Relaxed point defects in CaLu2O4 (Pnma)

Each is one defect in a periodic cell, named by the atoms that it adds and removes. Nearby atoms may have rearranged, and its site needn't be the most stable one. Unless it was free, the lattice is the bulk crystal's, which may come from another functional.

La in place of one Ca atom (Ca11LaLu24O48, charge -1), loosely relaxed in r2SCAN:
84
Lattice="9.6922 0 0 0 9.8563 0 0 0 11.5486" pbc="T T T"
O 1.27 2.521 0.211
O 1.285 5.751 0.233
O 1.269 8.979 0.21
O 4.113 2.598 0.986
O 4.098 5.748 0.965
O 4.113 8.9 0.988
Lu 8.936 2.47 1.236
Lu 8.936 9.03 1.236
Lu 5.645 0.822 1.266
Lu 5.641 4.117 1.3
Lu 8.96 5.75 1.277
Lu 5.64 7.381 1.298
La 2.447 0.821 1.732
Ca 2.392 4.146 1.716
Ca 2.393 7.354 1.715
O 6.929 2.436 2.109
O 6.955 5.749 2.133
O 6.929 9.061 2.108
O 9.661 0.822 2.428
O 9.613 4.097 2.464
O 9.61 7.403 2.465
O 4.673 0.822 3.244
O 4.861 4.116 3.365
O 4.862 7.384 3.366
O 2.09 2.524 3.716
O 2.089 5.75 3.678
O 2.089 8.976 3.714
Ca 7.24 0.821 4.059
Ca 7.223 4.112 4.061
Ca 7.223 7.386 4.06
Lu 0.776 0.822 4.479
Lu 4.122 2.478 4.531
Lu 0.753 4.115 4.471
Lu 4.12 5.749 4.525
Lu 0.753 7.387 4.47
Lu 4.122 9.021 4.53
O 8.931 2.453 4.833
O 8.918 5.75 4.833
O 8.931 9.048 4.833
O 6.132 2.447 5.553
O 6.152 5.748 5.578
O 6.132 9.051 5.552
O 3.587 0.822 6.009
O 3.58 4.111 6.043
O 3.58 7.389 6.043
O 0.744 0.821 6.673
O 0.74 4.118 6.686
O 0.74 7.38 6.686
Lu 5.575 0.821 7.097
Lu 8.925 2.461 7.07
Lu 5.587 4.102 7.085
Lu 8.901 5.748 7.058
Lu 5.586 7.397 7.085
Lu 8.926 9.037 7.071
Ca 2.444 2.46 7.511
Ca 2.445 5.749 7.518
Ca 2.445 9.042 7.51
O 7.624 0.82 7.878
O 7.622 4.101 7.886
O 7.623 7.397 7.885
O 4.979 2.468 8.316
O 4.926 5.749 8.269
O 4.977 9.029 8.315
O 0.113 2.459 9.047
O 0.112 9.042 9.047
O 0.067 5.749 9.052
O 2.747 0.823 9.164
O 2.764 4.108 9.45
O 2.764 7.393 9.452
Ca 7.259 2.461 9.81
Ca 7.291 5.75 9.838
Ca 7.26 9.039 9.809
Lu 0.838 0.822 10.249
Lu 4.008 2.403 10.313
Lu 0.732 4.11 10.257
Lu 4.08 5.751 10.271
Lu 0.731 7.389 10.256
Lu 4.007 9.102 10.313
O 5.653 0.821 10.625
O 5.608 4.125 10.638
O 5.606 7.378 10.636
O 8.444 0.822 11.292
O 8.399 4.115 11.304
O 8.397 7.385 11.302

La in place of one Ca atom (Ca11LaLu24O48, atomic moments summing to 0.6 μB), loosely relaxed in r2SCAN:
84
Lattice="9.6922 0 0 0 9.8563 0 0 0 11.5486" pbc="T T T"
O 1.261 2.48 0.22
O 1.277 5.756 0.239
O 1.26 9.03 0.22
O 4.121 2.503 0.902
O 4.097 5.754 0.923
O 4.122 9.005 0.904
Lu 5.688 0.827 1.25
Lu 8.934 2.478 1.268
Lu 5.63 4.119 1.277
Lu 8.95 5.755 1.277
Lu 5.63 7.388 1.277
Lu 8.934 9.032 1.269
Ca 2.396 4.151 1.734
Ca 2.396 7.361 1.734
La 2.425 0.826 1.754
O 6.921 2.46 2.128
O 6.927 5.754 2.112
O 6.921 9.05 2.127
O 9.653 0.827 2.459
O 9.598 4.109 2.484
O 9.599 7.401 2.484
O 4.642 0.827 3.206
O 4.767 4.112 3.284
O 4.769 7.399 3.285
O 2.075 2.501 3.693
O 2.072 5.756 3.653
O 2.075 9.013 3.691
Ca 7.232 4.116 4.041
Ca 7.232 7.395 4.041
Ca 7.256 0.827 4.065
Lu 0.772 0.829 4.522
Lu 4.11 2.48 4.508
Lu 0.764 4.12 4.484
Lu 4.101 5.755 4.491
Lu 0.764 7.394 4.484
Lu 4.109 9.03 4.508
O 8.931 2.456 4.846
O 8.924 5.756 4.846
O 8.93 9.059 4.846
O 6.121 2.457 5.515
O 6.12 5.754 5.523
O 6.12 9.052 5.515
O 3.56 0.827 5.999
O 3.56 4.115 6.004
O 3.559 7.396 6.004
O 0.75 0.826 6.726
O 0.742 4.111 6.706
O 0.742 7.396 6.706
Lu 5.581 0.826 7.044
Lu 5.581 4.117 7.04
Lu 5.58 7.393 7.039
Lu 8.907 2.471 7.069
Lu 8.909 5.753 7.065
Lu 8.907 9.036 7.069
Ca 2.45 2.471 7.492
Ca 2.454 5.756 7.489
Ca 2.45 9.041 7.492
O 7.604 0.825 7.87
O 7.602 4.11 7.87
O 7.602 7.397 7.868
O 4.921 2.471 8.238
O 4.9 5.755 8.232
O 4.919 9.038 8.238
O 0.038 2.476 9.078
O 0.044 5.755 9.077
O 0.038 9.035 9.078
O 2.749 0.829 9.398
O 2.756 4.114 9.426
O 2.756 7.401 9.427
Ca 7.296 2.475 9.814
Ca 7.303 5.755 9.826
Ca 7.297 9.035 9.813
Lu 4.067 2.474 10.234
Lu 4.064 5.759 10.246
Lu 4.066 9.046 10.235
Lu 0.728 0.826 10.252
Lu 0.735 4.118 10.271
Lu 0.735 7.391 10.271
O 5.602 0.827 10.599
O 5.6 4.124 10.599
O 5.599 7.391 10.598
O 8.387 0.826 11.321
O 8.399 4.112 11.316
O 8.399 7.399 11.315

La in place of one Ca atom (Ca23LaLu48O96, charge +1), loosely relaxed in r2SCAN:
168
Lattice="-9.6922 -9.8563 0 9.6922 -9.8563 0 -9.6922 0 11.5486" pbc="T T T"
O 1.285 -13.957 0.245
O -8.41 -10.673 0.249
O 1.281 -10.674 0.246
O 1.282 -7.394 0.246
O 1.285 -4.11 0.244
O 1.282 -17.25 0.25
O -5.598 -13.966 0.93
O 4.094 -13.958 0.93
O -5.584 -10.676 0.913
O 4.091 -10.675 0.929
O -5.585 -7.392 0.913
O 4.091 -7.393 0.929
Lu -0.766 -17.241 1.266
Lu -4.075 -15.608 1.295
Lu -0.744 -13.958 1.275
Lu -4.065 -12.331 1.296
Lu 5.617 -12.316 1.296
Lu -0.734 -10.681 1.284
Lu -3.983 -9.033 1.262
Lu 5.61 -9.033 1.295
Lu -0.734 -7.388 1.282
Lu -4.065 -5.738 1.296
Lu -0.744 -4.108 1.275
Lu -0.767 -0.825 1.266
Ca 2.388 -15.518 1.726
Ca -7.303 -12.405 1.726
Ca 2.391 -12.295 1.726
La -7.257 -9.033 1.723
Ca 2.388 -9.034 1.728
Ca 2.391 -5.772 1.726
O -2.774 -17.252 2.114
O -2.77 -13.967 2.11
O -2.768 -10.678 2.117
O 6.918 -10.672 2.114
O -2.767 -7.39 2.117
O -2.771 -4.102 2.109
O -0.072 -15.61 2.468
O -0.076 -12.323 2.48
O -9.727 -9.034 2.454
O -0.079 -9.034 2.485
O -0.077 -5.745 2.479
O -0.071 -2.458 2.468
O -5.009 -9.033 3.228
O -4.927 -15.605 3.295
O -4.937 -12.318 3.288
O 4.764 -9.034 3.298
O -4.936 -5.75 3.289
O -4.927 -2.462 3.295
O -7.616 -13.959 3.66
O 2.076 -13.966 3.66
O -7.613 -10.665 3.676
O 2.076 -10.677 3.666
O -7.613 -7.404 3.677
O 2.076 -7.39 3.665
Ca -2.452 -5.745 4.049
Ca -2.464 -15.605 4.051
Ca -2.451 -12.324 4.05
Ca -12.169 -9.034 4.053
Ca -2.435 -9.034 4.06
Ca -2.463 -2.464 4.052
Lu -5.588 -17.246 4.499
Lu -5.588 -13.963 4.498
Lu -8.925 -12.322 4.478
Lu 0.775 -12.32 4.479
Lu -5.572 -10.683 4.516
Lu 4.105 -10.678 4.499
Lu -8.952 -9.033 4.528
Lu 0.781 -9.033 4.485
Lu -5.572 -7.385 4.517
Lu -8.925 -5.746 4.478
Lu 0.774 -5.747 4.478
Lu -5.588 -4.105 4.498
O -0.75 -13.968 4.842
O -10.444 -10.67 4.844
O -0.75 -10.676 4.844
O -10.444 -7.398 4.844
O -0.75 -7.391 4.844
O -0.752 -4.101 4.842
O -3.561 -17.248 5.528
O -3.563 -13.959 5.528
O -13.253 -10.677 5.528
O -3.558 -10.67 5.523
O -3.558 -7.4 5.523
O -3.562 -4.11 5.528
O -6.132 -15.602 6.014
O -6.127 -12.317 6.013
O -6.123 -9.034 6.013
O 3.559 -9.034 6.014
O -6.126 -5.751 6.014
O -6.132 -2.465 6.014
O -8.938 -15.604 6.703
O -8.937 -12.315 6.702
O 0.754 -12.321 6.704
O -8.94 -9.034 6.723
O 0.754 -9.034 6.712
O -8.937 -5.753 6.703
Lu -4.102 -15.603 7.044
Lu -13.794 -9.035 7.043
Lu -4.103 -2.465 7.044
Lu -10.458 -13.96 7.07
Lu -0.767 -13.965 7.07
Lu -4.103 -12.321 7.051
Lu -10.468 -10.683 7.077
Lu -0.773 -10.68 7.065
Lu -4.102 -9.035 7.055
Lu -10.468 -7.386 7.078
Lu -0.772 -7.39 7.066
Lu -4.101 -5.748 7.051
Ca -7.235 -17.243 7.491
Ca -7.233 -13.961 7.498
Ca -7.232 -10.677 7.503
Ca 2.456 -10.681 7.491
Ca -7.232 -7.391 7.503
Ca -7.233 -4.108 7.499
O -11.769 -12.322 7.882
O -2.074 -12.321 7.878
O -11.767 -9.034 7.88
O -2.072 -9.034 7.883
O -11.768 -5.747 7.883
O -2.073 -5.747 7.878
O -4.768 -17.248 8.238
O -4.768 -13.962 8.248
O -14.461 -10.677 8.238
O -4.764 -7.391 8.25
O -4.768 -4.107 8.248
O -4.764 -10.678 8.25
O -9.616 -17.235 9.069
O -9.613 -13.96 9.074
O -9.62 -10.675 9.078
O 0.077 -10.687 9.068
O -9.62 -7.393 9.079
O -9.613 -4.107 9.073
O -6.919 -15.605 9.445
O -6.923 -12.317 9.442
O -6.925 -9.035 9.444
O -6.923 -5.751 9.442
O -6.918 -2.462 9.444
O -16.615 -9.033 9.466
Ca -12.081 -13.961 9.824
Ca -12.07 -10.68 9.821
Ca -2.397 -10.68 9.816
Ca -12.07 -7.389 9.822
Ca -2.398 -7.387 9.816
Ca -12.081 -4.107 9.824
Lu -8.975 -18.89 10.233
Lu -15.292 -10.681 10.229
Lu -5.616 -10.677 10.25
Lu -15.291 -7.386 10.229
Lu -5.616 -4.111 10.25
Lu -8.949 -15.597 10.27
Lu -5.616 -13.956 10.25
Lu -8.952 -12.317 10.274
Lu -8.951 -9.034 10.277
Lu -5.618 -7.393 10.25
Lu -8.952 -5.751 10.274
Lu -8.948 -2.47 10.269
O -13.78 -12.322 10.617
O -4.091 -12.319 10.619
O -13.769 -9.034 10.607
O -4.093 -9.034 10.618
O -4.092 -5.75 10.619
O -13.78 -5.746 10.618
O -10.973 -15.608 11.307
O -10.976 -12.318 11.311
O -10.99 -9.035 11.326
O -1.283 -9.033 11.299
O -10.976 -5.749 11.311
O -10.972 -2.459 11.306

La in place of one Ca atom (Ca11LaLu24O48, charge +1), loosely relaxed in HSE06:
84
Lattice="9.6922 0 0 0 9.8563 0 0 0 11.5486" pbc="T T T"
O 1.278 2.454 0.262
O 1.28 5.75 0.252
O 1.28 9.048 0.26
O 4.092 2.456 0.913
O 4.086 5.748 0.927
O 4.092 9.046 0.912
Lu 5.697 0.821 1.263
Lu 8.933 2.476 1.277
Lu 5.616 4.111 1.297
Lu 8.942 5.749 1.283
Lu 5.614 7.387 1.298
Lu 8.935 9.025 1.278
La 2.424 0.823 1.726
Ca 2.381 4.177 1.719
Ca 2.382 7.33 1.727
O 6.916 2.459 2.121
O 6.913 5.752 2.107
O 6.917 9.039 2.121
O 9.66 0.822 2.462
O 9.619 4.104 2.477
O 9.632 7.394 2.468
O 4.673 0.823 3.224
O 4.758 4.103 3.291
O 4.748 7.398 3.287
O 2.073 2.448 3.668
O 2.072 5.747 3.654
O 2.073 9.052 3.669
Ca 7.227 0.822 4.074
Ca 7.229 4.112 4.057
Ca 7.226 7.387 4.062
Lu 0.739 0.822 4.535
Lu 4.11 2.47 4.514
Lu 0.766 4.108 4.482
Lu 4.102 5.75 4.494
Lu 0.766 7.39 4.48
Lu 4.109 9.03 4.512
O 8.935 2.455 4.849
O 8.939 5.751 4.845
O 8.935 9.042 4.848
O 6.125 2.456 5.515
O 6.124 5.751 5.519
O 6.124 9.041 5.515
O 3.565 0.822 6.014
O 3.562 4.107 6.01
O 3.562 7.395 6.01
O 0.752 0.82 6.731
O 0.753 4.105 6.704
O 0.753 7.394 6.703
Lu 5.594 0.822 7.049
Lu 5.591 4.113 7.046
Lu 5.589 7.386 7.047
Lu 8.913 2.471 7.079
Lu 8.922 5.749 7.075
Lu 8.912 9.026 7.08
Ca 2.46 2.471 7.488
Ca 2.462 5.751 7.486
Ca 2.457 9.03 7.49
O 7.617 0.821 7.883
O 7.613 4.109 7.88
O 7.612 7.389 7.879
O 4.919 2.465 8.232
O 4.915 5.749 8.242
O 4.918 9.034 8.234
O 0.059 2.475 9.084
O 0.073 5.75 9.082
O 0.06 9.023 9.082
O 2.769 4.103 9.445
O 2.769 7.394 9.446
O 2.762 0.823 9.468
Ca 7.306 2.474 9.822
Ca 7.306 5.752 9.832
Ca 7.305 9.026 9.822
Lu 0.712 0.819 10.236
Lu 4.091 2.47 10.223
Lu 4.076 5.75 10.244
Lu 4.087 9.031 10.224
Lu 0.742 4.113 10.272
Lu 0.743 7.387 10.273
O 5.612 0.821 10.61
O 5.605 4.107 10.62
O 5.603 7.391 10.621
O 8.395 0.82 11.32
O 8.413 4.103 11.314
O 8.413 7.396 11.315

La in place of one Ca atom (Ca11LaLu24O48, atomic moments summing to 0.5 μB), relaxed in HSE06:
84
Lattice="9.6922 0 0 0 9.8563 0 0 0 11.5486" pbc="T T T"
O 1.265 2.509 0.233
O 1.273 5.755 0.246
O 1.265 9 0.233
O 4.117 2.545 0.947
O 4.09 5.754 0.929
O 4.117 8.964 0.948
Lu 5.678 0.827 1.266
Lu 8.939 2.477 1.263
Lu 5.629 4.123 1.285
Lu 8.948 5.755 1.286
Lu 5.63 7.387 1.284
Lu 8.938 9.033 1.263
La 2.454 0.826 1.685
Ca 2.392 4.163 1.718
Ca 2.392 7.348 1.718
O 6.922 2.45 2.121
O 6.931 5.755 2.124
O 6.922 9.061 2.12
O 9.682 0.827 2.436
O 9.604 4.108 2.479
O 9.603 7.402 2.478
O 4.638 0.828 3.203
O 4.792 4.121 3.305
O 4.792 7.39 3.305
O 2.076 2.5 3.682
O 2.074 5.755 3.658
O 2.076 9.009 3.682
Ca 7.248 0.827 4.082
Ca 7.222 4.119 4.054
Ca 7.222 7.392 4.054
Lu 0.771 0.828 4.497
Lu 4.116 2.48 4.496
Lu 0.758 4.117 4.476
Lu 4.112 5.755 4.496
Lu 0.757 7.394 4.476
Lu 4.116 9.031 4.495
O 8.935 2.454 4.841
O 8.925 5.755 4.844
O 8.935 9.057 4.841
O 6.12 2.456 5.517
O 6.128 5.756 5.536
O 6.12 9.054 5.517
O 3.565 0.827 5.977
O 3.563 4.112 6.007
O 3.563 7.399 6.008
O 0.742 0.827 6.694
O 0.746 4.114 6.7
O 0.746 7.395 6.701
Lu 5.566 0.827 7.065
Lu 8.919 2.47 7.077
Lu 5.576 4.11 7.056
Lu 8.907 5.755 7.069
Lu 5.576 7.401 7.056
Lu 8.919 9.04 7.077
Ca 2.467 2.462 7.479
Ca 2.46 5.757 7.489
Ca 2.467 9.052 7.478
O 7.604 0.827 7.858
O 7.606 4.109 7.865
O 7.606 7.4 7.865
O 4.889 5.755 8.23
O 4.916 2.473 8.255
O 4.916 9.037 8.255
O 0.034 2.467 9.091
O 0.029 5.755 9.082
O 0.033 9.043 9.091
O 2.724 0.827 9.198
O 2.75 4.11 9.451
O 2.75 7.4 9.451
Ca 7.287 2.472 9.821
Ca 7.294 5.756 9.836
Ca 7.287 9.041 9.821
Lu 0.786 0.827 10.236
Lu 4.073 5.756 10.244
Lu 4.025 2.427 10.263
Lu 0.722 4.118 10.261
Lu 0.722 7.392 10.262
Lu 4.025 9.084 10.263
O 5.617 0.827 10.612
O 5.594 4.114 10.611
O 5.593 7.396 10.611
O 8.403 0.827 11.318
O 8.386 4.113 11.319
O 8.385 7.396 11.319

La in place of one Ca atom (Ca11LaLu24O48, charge -1), loosely relaxed in HSE06:
84
Lattice="9.6922 0 0 0 9.8563 0 0 0 11.5486" pbc="T T T"
O 1.265 2.53 0.218
O 1.283 5.75 0.234
O 1.265 8.969 0.217
O 4.11 2.608 0.999
O 4.092 5.748 0.965
O 4.109 8.889 1
Lu 8.938 2.468 1.242
Lu 8.938 9.031 1.242
Lu 5.631 0.822 1.261
Lu 5.636 4.118 1.302
Lu 8.958 5.749 1.276
Lu 5.635 7.381 1.301
La 2.454 0.821 1.713
Ca 2.388 4.143 1.717
Ca 2.389 7.356 1.716
O 6.927 2.438 2.108
O 6.954 5.75 2.133
O 6.927 9.061 2.107
O 9.673 0.821 2.423
O 9.616 4.099 2.466
O 9.613 7.399 2.467
O 4.667 0.823 3.241
O 4.862 4.12 3.369
O 4.862 7.381 3.369
O 2.09 2.534 3.715
O 2.089 5.749 3.684
O 2.09 8.964 3.713
Ca 7.236 0.822 4.063
Ca 7.218 4.114 4.064
Ca 7.217 7.386 4.063
Lu 0.787 0.822 4.463
Lu 4.124 2.479 4.523
Lu 0.753 4.115 4.472
Lu 4.123 5.75 4.526
Lu 0.752 7.385 4.472
Lu 4.124 9.021 4.522
O 8.931 2.45 4.829
O 8.915 5.75 4.836
O 8.93 9.05 4.829
O 6.132 2.449 5.549
O 6.132 9.051 5.549
O 6.15 5.75 5.58
O 3.583 0.822 6
O 3.579 4.109 6.044
O 3.579 7.391 6.044
O 0.751 0.821 6.662
O 0.745 4.116 6.687
O 0.745 7.382 6.687
Lu 5.568 0.822 7.098
Lu 8.928 2.457 7.071
Lu 5.584 4.1 7.091
Lu 8.902 5.749 7.063
Lu 5.584 7.4 7.091
Lu 8.928 9.04 7.072
Ca 2.451 2.458 7.51
Ca 2.451 5.75 7.519
Ca 2.452 9.044 7.508
O 7.622 0.821 7.868
O 7.624 4.099 7.882
O 7.624 7.399 7.882
O 4.977 2.468 8.317
O 4.924 5.75 8.269
O 4.976 9.032 8.316
O 0.108 2.455 9.048
O 0.108 9.045 9.049
O 2.751 0.823 9.137
O 0.066 5.749 9.051
O 2.762 4.108 9.452
O 2.763 7.393 9.453
Ca 7.261 2.459 9.814
Ca 7.29 5.75 9.842
Ca 7.261 9.041 9.814
Lu 0.861 0.821 10.255
Lu 4.001 2.389 10.322
Lu 0.73 4.107 10.251
Lu 4.083 5.751 10.269
Lu 0.73 7.391 10.251
Lu 4.001 9.114 10.321
O 5.661 0.822 10.624
O 5.61 4.123 10.641
O 5.608 7.379 10.64
O 8.448 0.822 11.292
O 8.397 4.113 11.302
O 8.396 7.386 11.301
